Relaxed point defects in Sb4Se3S3 (Pmc21)

Each is one defect in a periodic cell, named by the atoms that it adds and removes. Nearby atoms may have rearranged, and its site needn't be the most stable one. Unless it was free, the lattice is the bulk crystal's, which may come from another functional.

One interstitial P atom (PS18Sb24Se18, charge +1), loosely relaxed in r2SCAN+rVV10:
61
Lattice="0 11.4071 0 0 0 11.6107 11.7391 0 0" pbc="T T T"
Se 3.873 7.049 0.246
Se 7.803 7.022 0.228
Se 11.701 7.103 0.181
S 1.965 2.262 1.021
S 5.877 2.284 1.036
S 9.792 2.268 1.005
Sb 9.765 9.046 1.233
Sb 1.944 9.061 1.178
Sb 5.874 9.023 1.331
Se 3.9 10.832 2.123
Se 7.798 10.858 2.114
Se 11.717 10.854 2.071
S 1.664 5.182 2.765
S 9.75 5.004 3.105
S 5.98 5.031 3.158
P 1.477 7.116 3.495
Sb 7.88 3.33 3.633
Sb 4.133 3.261 3.727
Sb 11.721 3.333 3.713
S 11.3 7.87 3.761
S 7.922 7.825 3.984
S 4.263 7.796 4.081
Se 5.843 1.385 4.747
Se 1.986 1.311 4.789
Se 9.814 1.342 4.791
Sb 9.749 6.514 5.197
Sb 6.113 6.678 5.245
Sb 11.642 10.624 5.606
Sb 7.854 10.337 5.723
Sb 3.977 10.546 5.673
Sb 2.607 6.935 5.786
Se 3.947 4.247 6.104
Se 7.868 4.182 6.109
Se 0.082 4.362 6.081
S 1.945 9.224 6.679
S 9.784 9.144 6.757
S 5.911 9.151 6.84
Sb 1.968 2.386 7.177
Sb 5.889 2.379 7.225
Sb 9.792 2.403 7.195
Se 0.018 0.499 7.872
Se 3.933 0.52 7.907
Se 7.836 0.541 7.876
S 1.9 6.334 8.821
S 5.827 6.313 8.778
S 9.755 6.33 8.756
Sb 7.764 8.045 9.438
Sb 11.68 8.113 9.399
Sb 3.865 8.077 9.46
S 11.698 3.507 9.743
S 3.859 3.513 9.757
S 7.775 3.52 9.752
Se 1.949 10.099 10.368
Se 9.738 10.063 10.444
Se 5.848 9.999 10.528
Sb 5.827 4.814 10.818
Sb 9.744 4.812 10.791
Sb 1.907 4.779 10.85
Sb 11.738 1.034 11.523
Sb 3.912 1.033 11.567
Sb 7.823 1.023 11.558

One interstitial P atom (PS18Sb24Se18, charge +3), loosely relaxed in r2SCAN+rVV10:
61
Lattice="0 11.4071 0 0 0 11.6107 11.7391 0 0" pbc="T T T"
Se 11.654 6.854 0.077
Se 3.883 7.12 0.221
Se 7.817 7.167 0.256
Sb 8.699 4.358 0.425
S 2.022 2.273 0.893
S 9.782 2.132 0.953
S 5.889 2.162 1.025
Sb 5.877 8.985 1.393
Sb 2.039 9.115 1.417
Sb 9.754 9.082 1.374
Se 7.84 10.839 2.107
Se 0.016 10.946 2.089
Se 3.897 10.876 2.066
S 2.009 5.057 2.97
S 5.914 5.05 2.986
S 9.913 5.054 2.99
Sb 0.088 3.292 3.643
Sb 3.957 3.359 3.625
Sb 7.85 3.273 3.742
S 0.081 7.918 3.896
S 3.958 7.885 3.93
S 7.902 7.878 3.898
Se 2.013 1.385 4.722
Se 5.923 1.38 4.733
Se 9.823 1.405 4.754
Sb 2.004 6.593 4.983
Sb 5.929 6.575 4.984
Sb 9.866 6.675 4.981
Sb 0.015 10.394 5.741
Sb 3.937 10.382 5.748
Sb 7.849 10.404 5.745
Se 0.048 4.338 6.019
Se 3.963 4.351 6.028
Se 7.863 4.38 6.072
S 1.932 9.144 6.843
S 5.882 9.143 6.815
S 9.811 9.111 6.819
Sb 2.009 2.424 7.092
Sb 5.903 2.382 7.14
Sb 9.823 2.431 7.145
Se 0.03 0.595 7.89
Se 3.948 0.567 7.885
Se 7.871 0.563 7.895
S 9.829 6.295 8.789
S 2.041 6.364 8.766
S 5.861 6.374 8.756
Sb 3.955 8.028 9.359
Sb 0.164 8.243 9.357
Sb 7.781 8.222 9.488
S 3.878 3.507 9.675
S 7.694 3.541 9.823
S 11.714 3.766 9.809
P 10.505 5.296 10.429
Se 1.927 10.021 10.543
Se 9.839 10.036 10.527
Se 5.89 10.005 10.554
Sb 5.736 4.81 10.73
Sb 2.113 4.9 10.876
Sb 0.143 0.873 11.446
Sb 7.769 0.855 11.434
Sb 3.964 1.096 11.443

One interstitial P atom (PS18Sb24Se18, charge -2, atomic moments summing to 0.5 μB), loosely relaxed in r2SCAN+rVV10:
61
Lattice="0 11.4071 0 0 0 11.6107 11.7391 0 0" pbc="T T T"
Se 11.707 7.196 0.167
Se 3.914 7.056 0.294
Se 7.805 7.083 0.259
S 1.975 2.291 1.005
S 5.879 2.309 1.02
S 9.801 2.267 0.979
Sb 9.782 9.129 1.191
Sb 1.938 9.111 1.348
Sb 5.879 9.048 1.419
Se 11.725 10.909 2.047
Se 7.791 10.921 2.115
Se 3.9 10.892 2.18
S 9.724 4.863 3.11
S 5.94 5.007 3.145
S 2.06 5.122 3.216
S 11.136 7.477 3.255
Sb 7.874 3.177 3.736
Sb 0.123 3.328 3.768
Sb 3.971 3.378 3.765
S 7.815 7.824 3.971
S 4.177 7.866 4.044
P 1 8.555 3.995
Se 2.019 1.336 4.838
Se 9.872 1.316 4.799
Se 5.891 1.272 4.87
Sb 9.75 6.509 5.109
Sb 6.004 6.609 5.159
Sb 2.215 6.756 5.283
Sb 0.123 10.415 5.718
Sb 7.867 10.383 5.673
Sb 4.019 10.411 5.783
Se 7.882 4.206 6.121
Se 4.003 4.218 6.214
Se 0.056 4.29 6.165
S 9.9 9.026 6.638
S 5.957 9.112 6.869
S 2.08 9.161 6.952
Sb 9.849 2.31 7.226
Sb 1.972 2.347 7.267
Sb 5.925 2.339 7.251
Se 7.897 0.435 7.909
Se 3.974 0.53 7.973
Se 0.048 0.548 8.071
S 1.932 6.399 8.828
S 5.845 6.37 8.808
S 9.744 6.39 8.798
Sb 11.687 8.192 9.367
Sb 7.724 8.101 9.454
Sb 3.832 8.171 9.512
S 3.854 3.595 9.792
S 7.799 3.578 9.781
S 11.704 3.603 9.779
Se 1.954 10.143 10.421
Se 9.768 10.165 10.38
Se 5.84 10.056 10.575
Sb 9.735 4.878 10.841
Sb 1.919 4.891 10.861
Sb 5.815 4.886 10.865
Sb 0.027 1.075 11.43
Sb 7.817 1.087 11.521
Sb 3.918 1.032 11.57

One interstitial P atom (PS18Sb24Se18, atomic moments summing to 0.6 μB), loosely relaxed in r2SCAN+rVV10:
61
Lattice="0 11.4071 0 0 0 11.6107 11.7391 0 0" pbc="T T T"
Se 11.701 7.168 0.191
Se 3.881 7.093 0.288
Se 7.799 7.085 0.251
S 1.971 2.306 1.041
S 5.869 2.308 1.042
S 9.794 2.282 1.004
Sb 9.758 9.142 1.188
Sb 1.93 9.118 1.298
Sb 5.874 9.053 1.344
Se 7.789 10.917 2.127
Se 11.713 10.916 2.055
Se 3.878 10.868 2.155
S 9.719 4.876 3.103
S 5.939 4.993 3.149
S 2.072 5.097 3.182
S 11.16 7.529 3.3
Sb 7.86 3.181 3.716
Sb 3.986 3.351 3.734
Sb 0.119 3.32 3.765
S 4.18 7.824 4.028
S 7.834 7.773 3.984
P 1.057 8.547 3.975
Se 2 1.34 4.847
Se 9.884 1.336 4.825
Se 5.902 1.268 4.861
Sb 9.691 6.465 5.093
Sb 6.003 6.576 5.174
Sb 2.288 6.694 5.216
Sb 7.902 10.411 5.735
Sb 3.999 10.419 5.79
Sb 0.102 10.507 5.8
Se 7.886 4.229 6.108
Se 4.021 4.214 6.184
Se 0.064 4.32 6.155
S 9.907 9.07 6.69
S 5.945 9.149 6.854
S 2.063 9.177 6.94
Sb 5.912 2.32 7.247
Sb 2.011 2.395 7.249
Sb 9.843 2.385 7.225
Se 7.923 0.481 7.93
Se 3.962 0.528 7.977
Se 0.057 0.569 8.034
S 5.838 6.349 8.806
S 1.933 6.375 8.815
S 9.748 6.373 8.792
Sb 7.737 8.089 9.45
Sb 11.68 8.158 9.396
Sb 3.835 8.123 9.487
S 3.857 3.571 9.797
S 7.787 3.563 9.781
S 11.705 3.585 9.784
Se 1.942 10.108 10.444
Se 9.752 10.152 10.384
Se 5.85 10.046 10.553
Sb 9.739 4.87 10.832
Sb 1.922 4.882 10.858
Sb 5.836 4.859 10.85
Sb 0.01 1.103 11.486
Sb 3.905 1.074 11.585
Sb 7.815 1.069 11.55

One interstitial P atom (PS18Sb24Se18, charge +2, atomic moments summing to 0.6 μB), loosely relaxed in r2SCAN+rVV10:
61
Lattice="0 11.4071 0 0 0 11.6107 11.7391 0 0" pbc="T T T"
Se 0.03 7.104 0.229
Se 3.876 7.136 0.241
Sb 8.696 4.33 0.309
Se 7.813 7.144 0.252
S 9.794 2.141 0.944
S 2.002 2.27 0.919
S 5.883 2.214 1.001
Sb 1.921 9.016 1.39
Sb 5.822 9.003 1.4
Sb 9.771 9.03 1.377
Se 7.823 10.84 2.123
Se 3.908 10.868 2.076
Se 11.737 10.921 2.089
S 2.034 5.067 2.973
S 5.938 5.066 2.991
S 9.904 5.065 2.995
Sb 0.11 3.317 3.635
Sb 4.003 3.346 3.624
Sb 7.89 3.307 3.705
S 0.095 7.901 3.911
S 3.998 7.884 3.927
S 7.914 7.875 3.919
Se 2.029 1.388 4.701
Se 5.944 1.399 4.719
Se 9.846 1.411 4.74
Sb 2.03 6.591 4.988
Sb 5.945 6.585 5.003
Sb 9.871 6.644 5.001
Sb 0.038 10.386 5.723
Sb 3.96 10.385 5.709
Sb 7.87 10.39 5.728
Se 3.974 4.345 6.026
Se 0.07 4.351 6.017
Se 7.895 4.378 6.06
S 9.821 9.126 6.813
S 1.98 9.155 6.808
S 5.899 9.152 6.81
Sb 2.026 2.404 7.085
Sb 5.92 2.381 7.129
Sb 9.842 2.416 7.136
Se 0.048 0.577 7.877
Se 3.969 0.564 7.865
Se 7.885 0.563 7.88
S 9.865 6.296 8.782
S 1.98 6.392 8.794
S 5.814 6.387 8.767
Sb 3.888 8.037 9.385
Sb 7.738 8.183 9.498
Sb 0.082 8.279 9.453
S 3.819 3.525 9.656
S 7.616 3.558 9.766
S 11.727 3.671 9.758
P 10.546 5.238 10.39
Se 9.789 10.049 10.55
Se 5.89 10.023 10.556
Se 1.954 10.075 10.562
Sb 5.678 4.79 10.736
Sb 2.055 4.866 10.855
Sb 7.74 0.812 11.485
Sb 0.13 0.875 11.453
Sb 3.949 1.037 11.516

One interstitial O atom (OS18Sb24Se18, charge -2), loosely relaxed in r2SCAN+rVV10:
61
Lattice="0 11.4071 0 0 0 11.6107 11.7391 0 0" pbc="T T T"
Se 7.823 7.13 0.248
Se 3.918 7.09 0.287
Se 11.718 7.081 0.281
S 1.995 2.287 0.967
S 5.899 2.303 1.002
S 9.828 2.317 1.005
Sb 5.891 9.092 1.31
Sb 9.765 9.085 1.309
Sb 1.959 9.343 1.796
Se 7.827 10.921 2.08
Se 4.009 11.024 2.052
Se 11.636 11.019 2.062
S 1.969 5.058 3.021
S 5.905 5.07 3.069
S 9.781 5.065 3.069
Sb 3.969 3.275 3.724
Sb 7.839 3.3 3.708
Sb 11.707 3.274 3.724
S 11.637 7.738 3.944
S 4.04 7.752 3.962
S 7.848 7.839 3.96
O 1.952 9.866 3.99
Se 9.809 1.447 4.77
Se 1.974 1.492 4.822
Se 5.868 1.451 4.765
Sb 1.962 6.319 5.116
Sb 5.949 6.502 5.158
Sb 9.72 6.5 5.158
Sb 0.227 9.947 5.167
Sb 3.645 9.954 5.216
Sb 7.809 10.038 5.671
Se 0.023 4.431 6.067
Se 3.911 4.432 6.067
Se 7.836 4.351 6.082
S 1.906 9.115 6.837
S 5.927 9.016 6.867
S 9.689 9.025 6.854
Sb 5.845 2.241 7.247
Sb 1.958 2.232 7.323
Sb 9.81 2.227 7.255
Se 0.009 0.506 7.901
Se 3.925 0.506 7.901
Se 7.828 0.5 7.873
S 1.943 6.402 8.849
S 5.846 6.374 8.837
S 9.782 6.379 8.825
Sb 7.806 8.077 9.359
Sb 0.025 8.219 9.56
Sb 3.86 8.209 9.563
S 3.897 3.63 9.824
S 7.793 3.589 9.815
S 11.704 3.626 9.827
Se 5.866 10.083 10.512
Se 9.78 10.087 10.517
Se 1.957 10.078 10.664
Sb 1.929 4.95 10.898
Sb 5.855 4.935 10.906
Sb 9.745 4.945 10.894
Sb 0.024 1.182 11.372
Sb 3.936 1.176 11.364
Sb 7.854 1.168 11.495

One interstitial O atom (OS18Sb24Se18), loosely relaxed in r2SCAN+rVV10:
61
Lattice="0 11.4071 0 0 0 11.6107 11.7391 0 0" pbc="T T T"
Sb 0.073 0.951 0.005
Se 0.002 7.106 0.317
Se 3.946 7.14 0.324
Se 7.855 7.054 0.261
S 9.848 2.342 0.888
S 5.93 2.295 1.047
S 2.031 2.235 1.08
Sb 1.947 9.014 1.41
Sb 9.803 9.016 1.408
Sb 5.884 9.067 1.405
Se 7.851 10.908 2.142
Se 11.725 10.837 2.224
Se 3.937 10.872 2.153
S 1.948 5.088 3.035
S 5.863 5.106 3.014
S 9.767 5.101 3.014
Sb 7.805 3.369 3.645
Sb 3.9 3.34 3.669
Sb 11.72 3.352 3.656
S 0.01 7.867 3.992
S 3.914 7.885 3.977
S 7.839 7.894 3.978
Se 1.947 1.401 4.69
Se 5.852 1.425 4.743
Se 9.763 1.397 4.694
Sb 5.872 6.596 5.047
Sb 1.958 6.586 5.064
Sb 9.778 6.587 5.061
Sb 3.864 10.368 5.729
Sb 7.778 10.384 5.72
Sb 11.701 10.392 5.713
Se 7.799 4.369 6.045
Se 3.908 4.372 6.054
Se 11.712 4.361 6.055
S 1.9 9.161 6.841
S 5.808 9.163 6.834
S 9.726 9.187 6.817
Sb 1.936 2.378 7.117
Sb 9.751 2.39 7.105
Sb 5.837 2.39 7.155
Se 3.886 0.56 7.898
Se 7.794 0.561 7.894
Se 11.714 0.572 7.883
S 9.738 6.455 8.769
S 1.929 6.356 8.887
S 5.841 6.397 8.85
O 10.866 3.748 9.344
Sb 0.006 8.138 9.535
Sb 3.915 8.123 9.516
Sb 7.813 8.133 9.494
S 7.695 3.597 9.742
S 3.921 3.589 9.817
S 0.543 3.147 9.895
Se 9.779 10.044 10.606
Se 1.967 10.057 10.612
Se 5.877 10.062 10.598
Sb 9.632 4.847 10.705
Sb 5.835 4.863 10.887
Sb 2.076 4.911 10.959
Sb 3.982 1.037 11.598
Sb 7.871 1.02 11.564

One interstitial O atom (OS18Sb24Se18, charge +2), loosely relaxed in r2SCAN+rVV10:
61
Lattice="0 11.4071 0 0 0 11.6107 11.7391 0 0" pbc="T T T"
Sb 3.575 0.626 0.057
Sb 11.707 0.97 0.09
Se 0.068 7.142 0.171
Se 7.742 7.064 0.335
Se 3.771 7.037 0.434
S 9.764 2.283 1.037
S 1.867 2.254 1.112
S 5.945 2.272 1.054
Sb 9.757 8.861 1.293
Sb 5.874 8.947 1.405
Sb 1.936 9.33 1.497
Se 7.833 10.79 2.109
Se 11.572 10.875 2.277
Se 4.016 10.92 2.382
S 2.014 5.071 3.02
S 9.843 5.234 3.015
S 6.015 5.148 3.154
Sb 0.162 3.404 3.641
Sb 7.926 3.579 3.589
Sb 4.103 3.268 3.707
S 7.869 7.988 4.006
S 0.143 7.938 4.07
S 3.984 7.865 4.065
Se 2.022 1.505 4.793
Se 5.977 1.506 4.772
Se 9.94 1.252 4.878
Sb 2 6.468 5.076
Sb 9.887 6.73 5.074
Sb 5.942 6.863 5.221
Sb 7.835 10.465 5.686
Sb 11.62 10.617 5.736
Sb 4.072 10.624 5.769
Se 7.996 4.328 6.145
Se 0.032 4.4 6.069
Se 3.991 4.381 6.09
S 9.741 9.256 6.794
S 2.134 9.198 6.876
S 5.904 9.217 6.851
Sb 9.686 2.497 7.147
Sb 5.956 2.491 7.225
Sb 2.094 2.619 7.166
Se 7.822 0.618 7.908
Se 4.05 0.735 7.924
Se 0.218 0.449 8.111
S 1.966 6.183 8.771
S 9.507 6.226 8.835
S 5.716 6.337 8.9
Se 1.85 10.076 8.873
Sb 11.406 7.883 9.33
Sb 7.611 8.056 9.532
Sb 3.816 7.782 9.609
S 3.867 3.439 9.844
S 7.722 3.508 9.818
S 11.621 3.525 9.778
Se 9.796 9.92 10.512
Se 5.736 9.995 10.627
Sb 9.711 4.711 10.921
Sb 1.885 4.753 10.855
Sb 5.76 4.477 11.103
O 2.072 10.571 11.528
Sb 7.783 0.978 11.593

One interstitial O atom (OS18Sb24Se18, charge +4), loosely relaxed in r2SCAN+rVV10:
61
Lattice="0 11.4071 0 0 0 11.6107 11.7391 0 0" pbc="T T T"
Se 3.776 6.929 0.18
Se 7.721 7.015 0.204
Se 11.679 7.064 0.237
S 1.907 2.273 0.945
S 9.779 2.252 0.94
S 5.847 2.328 1.014
Sb 1.876 9.013 1.382
Sb 9.677 8.966 1.363
Sb 5.741 9.213 1.437
Se 7.741 10.876 1.978
Se 11.656 10.8 2.141
Se 3.806 10.942 2.065
S 2.152 5.199 2.748
S 9.727 5.2 2.909
S 5.9 5.121 3.086
Sb 0.072 3.685 3.433
Sb 4.058 3.312 3.627
Sb 7.886 3.294 3.644
S 11.714 7.911 3.929
S 4.113 7.972 3.975
S 7.908 7.902 4.065
Se 1.913 1.448 4.556
Se 9.96 1.556 4.601
Se 5.929 1.456 4.686
Sb 1.712 6.289 4.915
Sb 9.861 6.549 5.006
O 0.234 4.798 5.091
Sb 5.917 6.617 5.098
Sb 3.944 10.086 5.47
Sb 7.93 10.309 5.64
Sb 0.112 10.295 5.697
Se 3.854 4.29 6.073
Se 7.89 4.332 6.052
S 2.025 9.094 6.781
S 9.845 9.189 6.874
S 5.927 9.262 6.861
Sb 2.124 2.148 6.964
Sb 9.78 2.335 7.035
Sb 5.928 2.456 7.092
Se 7.916 0.641 7.839
Se 0.106 0.564 7.871
Se 3.967 0.591 7.851
Se 0.386 4.453 7.964
S 1.8 6.021 8.642
S 5.811 6.333 8.779
S 9.688 6.373 8.791
Sb 7.715 8 9.373
Sb 4.013 8.184 9.518
Sb 11.572 8.281 9.542
S 3.827 3.537 9.802
S 11.585 3.487 9.832
S 7.741 3.595 9.798
Se 5.775 9.951 10.468
Se 9.7 9.992 10.531
Se 1.916 10.017 10.574
Sb 5.778 4.834 10.873
Sb 9.56 5.081 10.916
Sb 2.022 4.84 11.017
Sb 3.878 1.17 11.422
Sb 7.792 1.297 11.386
Sb 11.709 0.825 11.56

One interstitial O atom (OS18Sb24Se18, charge +1, atomic moments summing to 0.7 μB), loosely relaxed in r2SCAN+rVV10:
61
Lattice="0 11.4071 0 0 0 11.6107 11.7391 0 0" pbc="T T T"
Sb 0.182 0.893 0.008
Se 7.992 6.999 0.244
Se 0.12 7.103 0.321
Se 4.065 7.119 0.332
S 9.984 2.338 0.87
S 6.039 2.309 1.043
S 2.13 2.226 1.056
Sb 2.1 8.994 1.393
Sb 9.936 9.005 1.388
Sb 6.012 9.108 1.416
Se 4.05 10.877 2.142
Se 7.962 10.917 2.138
Se 0.091 10.83 2.221
S 1.816 5.096 3.038
S 5.727 5.096 3.049
S 9.657 5.104 3.028
Sb 3.727 3.355 3.678
Sb 7.634 3.352 3.687
Sb 11.54 3.37 3.662
S 3.801 7.896 3.981
S 7.714 7.87 3.984
S 11.626 7.889 3.992
Se 1.825 1.361 4.66
Se 9.637 1.393 4.719
Se 5.732 1.439 4.762
Sb 1.841 6.615 5.06
Sb 5.753 6.606 5.068
Sb 9.659 6.596 5.064
Sb 3.739 10.387 5.723
Sb 7.656 10.431 5.749
Sb 11.573 10.385 5.702
Se 3.742 4.355 6.103
Se 7.677 4.388 6.083
Se 11.599 4.355 6.089
S 1.786 9.167 6.83
S 5.682 9.179 6.844
S 9.607 9.192 6.822
Sb 1.777 2.355 7.062
Sb 9.614 2.399 7.127
Sb 5.696 2.431 7.165
Se 3.742 0.599 7.909
Se 7.663 0.581 7.918
Se 11.592 0.571 7.879
S 9.868 6.437 8.743
S 5.952 6.379 8.842
S 2.04 6.351 8.885
O 11.028 3.712 9.329
Sb 0.173 8.141 9.533
Sb 4.096 8.112 9.519
Sb 7.963 8.105 9.483
S 0.706 3.112 9.786
S 4.026 3.58 9.823
S 7.83 3.6 9.758
Se 5.999 10.03 10.584
Se 9.885 10.049 10.596
Se 2.09 10.058 10.604
Sb 9.773 4.883 10.7
Sb 5.961 4.855 10.899
Sb 2.194 4.918 10.956
Sb 7.993 1.043 11.557
Sb 4.094 1.062 11.571

One interstitial O atom (OS18Sb24Se18, charge +3, atomic moments summing to 0.7 μB), loosely relaxed in r2SCAN+rVV10:
61
Lattice="0 11.4071 0 0 0 11.6107 11.7391 0 0" pbc="T T T"
Se 3.732 6.96 0.173
Se 7.664 7.062 0.244
Se 11.641 7.067 0.235
S 1.873 2.282 0.923
S 9.762 2.255 0.921
S 5.816 2.318 1.004
Sb 1.841 9.02 1.372
Sb 9.632 8.965 1.36
Sb 5.708 9.187 1.43
Se 7.695 10.874 1.988
Se 11.627 10.818 2.134
Se 3.78 10.942 2.065
S 2.188 5.185 2.766
S 9.793 5.166 2.905
S 5.964 5.087 3.045
Sb 0.145 3.668 3.486
Sb 4.091 3.302 3.647
Sb 7.941 3.305 3.65
S 0.037 7.915 3.911
S 7.967 7.881 4.026
S 4.123 7.961 3.964
Se 1.964 1.443 4.631
Se 10.009 1.523 4.616
Se 5.972 1.452 4.677
Sb 1.802 6.341 4.922
Sb 9.943 6.534 5
O 0.271 4.846 5.105
Sb 5.932 6.603 5.053
Sb 3.975 10.177 5.525
Sb 7.955 10.253 5.604
Sb 0.124 10.331 5.693
Se 3.918 4.342 6.045
Se 7.949 4.324 6.056
S 2.045 9.113 6.767
S 9.853 9.144 6.827
S 5.973 9.209 6.818
Sb 2.171 2.163 7.065
Sb 9.84 2.273 7.054
Sb 5.962 2.46 7.081
Se 4.057 0.523 7.837
Se 7.94 0.616 7.822
Se 0.104 0.505 7.89
Se 0.252 4.526 7.92
S 1.712 6.086 8.644
S 5.782 6.354 8.8
S 9.615 6.398 8.842
Sb 7.682 8.046 9.412
Sb 3.977 8.184 9.507
Sb 11.529 8.243 9.517
S 3.803 3.544 9.784
S 11.508 3.54 9.82
S 7.695 3.592 9.798
Se 5.729 9.972 10.467
Se 9.669 10.013 10.537
Se 1.867 10.031 10.566
Sb 5.746 4.831 10.88
Sb 1.975 4.834 10.977
Sb 9.521 5.045 10.951
Sb 3.846 1.146 11.437
Sb 7.769 1.257 11.407
Sb 11.688 0.811 11.538

One interstitial C atom (CS18Sb24Se18, charge +2), loosely relaxed in r2SCAN+rVV10:
61
Lattice="0 11.4071 0 0 0 11.6107 11.7391 0 0" pbc="T T T"
Se 3.868 7.039 0.267
Se 11.687 7.043 0.32
Se 7.805 7.135 0.28
S 9.829 2.185 0.858
S 1.96 2.257 0.953
S 5.859 2.251 1.04
Sb 1.944 8.96 1.411
Sb 9.783 9.031 1.387
Sb 5.894 9.092 1.43
Se 3.887 10.856 2.029
Se 0.011 10.881 2.081
Se 7.818 10.901 2.112
S 1.999 5.08 2.984
S 5.933 5.085 3.004
S 9.853 5.102 3.055
Sb 0.079 3.329 3.631
Sb 3.985 3.332 3.664
Sb 7.873 3.362 3.669
S 3.972 7.893 3.946
S 0.061 7.914 3.963
S 7.895 7.902 3.977
Se 2.006 1.414 4.702
Se 5.909 1.432 4.738
Se 9.817 1.381 4.719
Sb 2.014 6.605 5.003
Sb 5.921 6.595 5.027
Sb 9.852 6.613 5.064
Sb 7.851 10.349 5.743
Sb 0.008 10.369 5.75
Sb 3.924 10.388 5.758
Se 0.043 4.343 6.012
Se 3.95 4.375 6.044
Se 7.864 4.373 6.053
S 1.955 9.149 6.861
S 5.86 9.137 6.854
S 9.791 9.157 6.867
Sb 1.982 2.439 7.093
Sb 9.805 2.374 7.107
Sb 5.884 2.392 7.151
Se 0.038 0.59 7.891
Se 3.931 0.583 7.893
Se 7.845 0.571 7.889
S 10.082 5.987 8.697
S 5.849 6.323 8.851
S 1.958 6.364 8.859
Sb 3.921 7.983 9.399
Sb 7.662 8.162 9.528
S 0.052 3.685 9.593
Sb 0.098 8.157 9.585
C 10.533 4.794 9.749
S 7.638 3.545 9.832
S 3.847 3.609 9.832
Se 1.939 9.956 10.547
Se 5.868 9.961 10.52
Se 9.778 10.078 10.583
Sb 5.759 4.789 10.942
Sb 2.024 4.999 10.996
Sb 0.1 0.825 11.437
Sb 7.774 0.956 11.468
Sb 3.916 1.146 11.496
Sb 9.211 4.537 11.514

One interstitial C atom (CS18Sb24Se18, charge +4), loosely relaxed in r2SCAN+rVV10:
61
Lattice="0 11.4071 0 0 0 11.6107 11.7391 0 0" pbc="T T T"
Sb 4.003 0.996 0.014
Se 0.111 7.041 0.135
Se 3.981 7 0.269
Se 7.934 6.999 0.259
S 2.085 2.277 1.041
S 9.903 2.313 1.037
S 6.044 2.293 1.114
Sb 2.051 9.016 1.31
Sb 5.964 8.965 1.345
Sb 9.862 9.021 1.33
Se 0.075 10.834 2.142
Se 7.918 10.803 2.124
Se 4.006 10.797 2.156
S 1.431 5.227 2.852
S 10.217 5.433 3.024
S 5.715 5.086 3.1
C 0.042 6.087 3.241
Sb 7.459 3.333 3.546
Sb 11.677 2.895 3.788
Sb 3.858 3.359 3.849
S 0.13 7.652 3.971
S 7.727 7.745 4.084
S 3.901 7.797 4.094
Se 5.736 1.61 4.642
Se 1.887 1.323 4.846
Se 9.684 1.252 4.813
Sb 5.806 6.578 5.281
Sb 9.533 6.557 5.341
Sb 2.09 6.883 5.552
Sb 3.948 10.281 5.691
Sb 7.663 10.267 5.688
Sb 11.499 10.678 5.683
Se 7.855 4.403 5.982
Se 11.655 4.19 6.075
Se 3.789 4.369 6.209
S 1.974 9.155 6.762
S 9.627 9.179 6.755
S 5.788 9.038 6.904
Sb 9.633 2.421 7.233
Sb 5.691 2.381 7.338
Sb 1.759 2.459 7.288
Se 7.669 0.535 7.822
Se 3.861 0.534 7.851
Se 11.626 0.529 7.951
S 2.027 6.341 8.733
S 9.866 6.348 8.725
S 5.942 6.334 8.799
Sb 0.054 8.091 9.403
Sb 4.022 8.08 9.511
Sb 7.889 8.077 9.499
S 0.065 3.462 9.709
S 4.032 3.457 9.743
S 7.88 3.5 9.726
Se 9.875 10.012 10.543
Se 5.961 9.979 10.566
Se 2.068 10.075 10.551
Sb 2.02 4.792 10.743
Sb 9.833 4.8 10.746
Sb 5.935 4.814 10.817
Sb 0.108 1.041 11.588
Sb 7.953 1.052 11.596

One interstitial C atom (CS18Sb24Se18), loosely relaxed in r2SCAN+rVV10:
61
Lattice="0 11.4071 0 0 0 11.6107 11.7391 0 0" pbc="T T T"
Se 3.934 7.025 0.245
Se 7.823 7.004 0.233
Se 11.736 7.092 0.203
S 5.891 2.246 1.024
S 9.839 2.237 1.023
S 2.001 2.275 1.069
Sb 5.89 9.039 1.321
Sb 9.792 9.021 1.278
Sb 1.954 8.897 1.358
Se 0.021 10.8 2.093
Se 3.918 10.814 2.13
Se 7.829 10.855 2.123
S 1.478 5.557 2.795
S 5.993 4.988 3.126
S 9.694 5.049 3.104
Sb 0.026 3.613 3.633
C 1.19 7.07 3.637
Sb 7.929 3.317 3.659
Sb 4.16 3.272 3.767
S 11.414 7.878 3.818
S 4.262 7.848 3.893
S 7.888 7.846 3.947
Se 1.972 1.245 4.785
Se 9.813 1.321 4.783
Se 5.811 1.372 4.754
Sb 6.036 6.726 5.174
Sb 9.718 6.658 5.248
Sb 2.437 6.973 5.371
Sb 3.939 10.579 5.646
Sb 11.664 10.629 5.571
Sb 7.828 10.357 5.729
Se 7.839 4.142 6.139
Se 0.066 4.403 6.089
Se 3.938 4.218 6.154
S 1.939 9.139 6.595
S 9.742 9.115 6.734
S 5.889 9.118 6.8
Sb 1.941 2.345 7.155
Sb 5.854 2.403 7.232
Sb 9.78 2.356 7.17
Se 0.017 0.435 7.893
Se 3.902 0.481 7.919
Se 7.817 0.522 7.884
S 5.873 6.298 8.777
S 9.775 6.324 8.781
S 1.938 6.362 8.808
Sb 7.806 8.013 9.436
Sb 11.727 8.162 9.436
Sb 3.872 8.089 9.472
S 3.879 3.513 9.747
S 11.735 3.507 9.743
S 7.818 3.49 9.763
Se 1.971 9.979 10.508
Se 5.882 10.035 10.529
Se 9.768 10.055 10.481
Sb 1.939 4.805 10.814
Sb 5.855 4.805 10.809
Sb 9.765 4.787 10.799
Sb 0.056 1.042 11.571
Sb 3.93 1.002 11.589
Sb 7.859 0.984 11.554
